Relaxed structures: I41/amd Sn(101) on P4/nmm ZrS(001)

6 cells of Sn(101) on 9 of ZrS(001), with [3-1-3] along [100]; the film is strained by +3.8% and −3.9% in the plane and +0.6% along its normal. The learned potential PET-MAD placed the film on the substrate, for up to three pairs of terminations. DFT then relaxed up to 6 Å on each side of the interface, with the rest of the substrate held and the rest of the film rigid, and the same atoms of each slab alone.

The interface (S54Sn60Zr54), relaxed in r2SCAN+rVV10:
168
Lattice="-10.7762 0 0 -3.592 -10.7762 0 0 0 43.2" pbc="T T F"
S -12.579 -7.194 7.042
S -8.987 -7.194 7.042
S -5.395 -7.194 7.042
S -8.987 -3.602 7.042
S -5.395 -3.602 7.042
S -1.803 -3.602 7.042
S -8.987 -0.01 7.042
S -5.395 -0.01 7.042
S -1.802 -0.01 7.042
Zr -10.782 -8.991 7.766
Zr -7.19 -8.991 7.766
Zr -3.598 -8.991 7.766
Zr -10.782 -5.399 7.766
Zr -7.19 -5.399 7.766
Zr -3.598 -5.399 7.766
Zr -10.782 -1.807 7.766
Zr -7.19 -1.807 7.766
Zr -3.598 -1.807 7.766
Zr -12.573 -7.195 9.709
Zr -8.981 -7.195 9.709
Zr -5.389 -7.195 9.709
Zr -8.981 -3.603 9.709
Zr -5.389 -3.603 9.709
Zr -1.797 -3.603 9.709
Zr -8.981 -0.011 9.709
Zr -5.389 -0.011 9.709
Zr -1.797 -0.011 9.709
S -10.776 -8.99 10.42
S -7.184 -8.99 10.42
S -3.591 -8.99 10.42
S -10.776 -5.398 10.42
S -7.184 -5.398 10.42
S -3.591 -5.398 10.42
S -10.776 -1.806 10.42
S -7.184 -1.806 10.42
S -3.591 -1.806 10.42
S -12.572 -7.184 12.738
S -8.98 -7.184 12.738
S -5.388 -7.184 12.738
S -8.98 -3.592 12.738
S -5.388 -3.592 12.738
S -1.796 -3.592 12.738
S -8.98 0 12.738
S -5.388 0 12.738
S -1.796 0 12.738
Zr -10.776 -8.98 13.36
Zr -7.184 -8.98 13.36
Zr -3.592 -8.98 13.36
Zr -10.776 -5.388 13.36
Zr -7.184 -5.388 13.36
Zr -3.592 -5.388 13.36
Zr -10.776 -1.796 13.36
Zr -7.184 -1.796 13.36
Zr -3.592 -1.796 13.36
Zr -12.572 -7.184 15.428
Zr -8.98 -7.184 15.428
Zr -5.388 -7.184 15.428
Zr -8.98 -3.592 15.428
Zr -5.388 -3.592 15.428
Zr -1.796 -3.592 15.428
Zr -8.98 0 15.428
Zr -5.388 0 15.428
Zr -1.796 0 15.428
S -10.776 -8.98 16.05
S -7.184 -8.98 16.05
S -3.592 -8.98 16.05
S -10.776 -5.388 16.05
S -7.184 -5.388 16.05
S -3.592 -5.388 16.05
S -10.776 -1.796 16.05
S -7.184 -1.796 16.05
S -3.592 -1.796 16.05
S -8.961 -10.775 18.314
S -12.562 -7.181 18.339
S -8.971 -7.177 18.326
S -5.382 -7.188 18.322
S -5.385 -3.594 18.334
S -8.98 -3.594 18.366
S -1.781 -3.583 18.359
S -8.978 -0.005 18.362
S -1.792 -0.009 18.384
Zr -10.761 -8.982 18.878
Zr -7.176 -8.975 18.932
Zr -3.585 -8.984 18.889
Zr -10.773 -5.387 18.935
Zr -7.173 -5.391 18.91
Zr -3.588 -5.382 18.888
Zr -7.173 -1.796 18.883
Zr -3.592 -1.805 18.919
Zr -10.765 -1.794 18.968
Zr -5.401 -7.198 20.948
Zr -12.51 -7.18 21.029
Zr -8.966 -7.192 20.952
Zr -5.38 -3.587 21.035
Zr -1.798 -3.632 21.049
Zr -5.353 -0.005 21.024
Zr -5.375 -10.737 21.056
Zr -8.999 -3.559 21.056
Zr -8.98 -0.022 21.051
S -10.741 -9.008 21.463
S -3.554 -8.941 21.481
S -7.19 -5.387 21.548
S -3.609 -5.436 21.472
S -7.169 -1.788 21.46
S -3.56 -1.799 21.52
S -7.179 -8.955 21.607
S -10.734 -5.393 21.584
S -10.814 -1.789 21.619
Sn -11.743 -7.629 24.126
Sn -2.735 -4.071 24.126
Sn -5.331 -0.346 24.076
Sn -4.585 -9.807 24.337
Sn -5.854 -3.278 24.253
Sn -8.871 -2.895 24.257
Sn -12.497 -10.614 24.367
Sn -6.864 -6.094 24.636
Sn -3.998 -6.83 24.743
Sn -8.86 -8.3 24.921
Sn -2.759 -1.283 25.107
Sn -10.861 -4.949 25.156
Sn -10.891 -1.849 26.546
Sn -6.912 -0.178 26.617
Sn -6.319 -9.117 26.756
Sn -4.484 -3.699 26.821
Sn -12.822 -7.378 26.979
Sn -8.651 -5.475 27.044
Sn -10.048 -8.213 27.735
Sn -5.746 -6.297 27.653
Sn -1.693 -4.422 27.695
Sn -3.524 -9.86 27.789
Sn -8.2 -2.576 27.787
Sn -4.115 -0.87 27.814
Sn -11.947 -10.534 29.676
Sn -7.756 -8.739 29.676
Sn -3.566 -6.942 29.676
Sn -10.151 -5.146 29.676
Sn -5.96 -3.35 29.676
Sn -1.77 -1.554 29.676
Sn -4.96 -9.481 30.604
Sn -11.546 -7.685 30.604
Sn -7.355 -5.889 30.604
Sn -3.164 -4.093 30.604
Sn -9.75 -2.297 30.604
Sn -5.559 -0.5 30.604
Sn -13.485 -10.199 32.473
Sn -9.294 -8.403 32.473
Sn -5.103 -6.607 32.473
Sn -11.689 -4.811 32.473
Sn -7.498 -3.015 32.473
Sn -3.307 -1.219 32.473
Sn -6.495 -9.146 33.454
Sn -13.08 -7.35 33.454
Sn -8.889 -5.554 33.454
Sn -4.699 -3.758 33.454
Sn -11.284 -1.962 33.454
Sn -7.093 -0.166 33.454
Sn -4.072 -9.857 35.244
Sn -10.657 -8.06 35.244
Sn -6.466 -6.264 35.244
Sn -2.275 -4.468 35.244
Sn -8.861 -2.672 35.244
Sn -4.67 -0.876 35.244
Sn -12.104 -10.573 36.148
Sn -7.914 -8.777 36.148
Sn -3.723 -6.981 36.148
Sn -10.308 -5.185 36.148
Sn -6.118 -3.389 36.148
Sn -1.927 -1.593 36.148

The strained slab of I41/amd Sn(101) alone (Sn60), relaxed in r2SCAN+rVV10:
60
Lattice="-10.7762 0 0 -3.592 -10.7762 0 0 0 25.6" pbc="T T F"
Sn -4.795 -9.525 6.691
Sn -11.383 -7.727 6.678
Sn -7.191 -5.931 6.694
Sn -3 -4.135 6.697
Sn -9.585 -2.339 6.707
Sn -5.396 -0.542 6.689
Sn -12.846 -10.238 7.68
Sn -8.665 -8.448 7.681
Sn -4.468 -6.654 7.678
Sn -11.054 -4.864 7.678
Sn -6.856 -3.061 7.677
Sn -2.673 -1.264 7.678
Sn -6.213 -9.141 9.386
Sn -12.792 -7.346 9.383
Sn -8.607 -5.55 9.39
Sn -4.416 -3.753 9.394
Sn -11.007 -1.955 9.395
Sn -6.808 -0.16 9.388
Sn -3.44 -9.886 10.455
Sn -10.024 -8.092 10.46
Sn -5.834 -6.298 10.455
Sn -1.642 -4.502 10.454
Sn -8.229 -2.703 10.451
Sn -4.037 -0.907 10.456
Sn -11.932 -10.588 12.344
Sn -7.741 -8.792 12.344
Sn -3.551 -6.996 12.344
Sn -10.136 -5.2 12.344
Sn -5.946 -3.404 12.344
Sn -1.755 -1.608 12.344
Sn -4.946 -9.534 13.273
Sn -11.531 -7.738 13.273
Sn -7.34 -5.942 13.273
Sn -3.15 -4.146 13.273
Sn -9.735 -2.35 13.273
Sn -5.544 -0.554 13.273
Sn -13.47 -10.253 15.142
Sn -9.279 -8.457 15.142
Sn -5.088 -6.66 15.142
Sn -11.674 -4.864 15.142
Sn -7.483 -3.068 15.142
Sn -3.292 -1.272 15.142
Sn -6.48 -9.2 16.123
Sn -13.065 -7.404 16.123
Sn -8.875 -5.608 16.123
Sn -4.684 -3.812 16.123
Sn -11.269 -2.016 16.123
Sn -7.079 -0.22 16.123
Sn -4.057 -9.91 17.912
Sn -10.642 -8.114 17.912
Sn -6.451 -6.318 17.912
Sn -2.26 -4.522 17.912
Sn -8.846 -2.726 17.912
Sn -4.655 -0.93 17.912
Sn -12.089 -10.627 18.817
Sn -7.899 -8.831 18.817
Sn -3.708 -7.035 18.817
Sn -10.293 -5.239 18.817
Sn -6.103 -3.443 18.817
Sn -1.912 -1.647 18.817
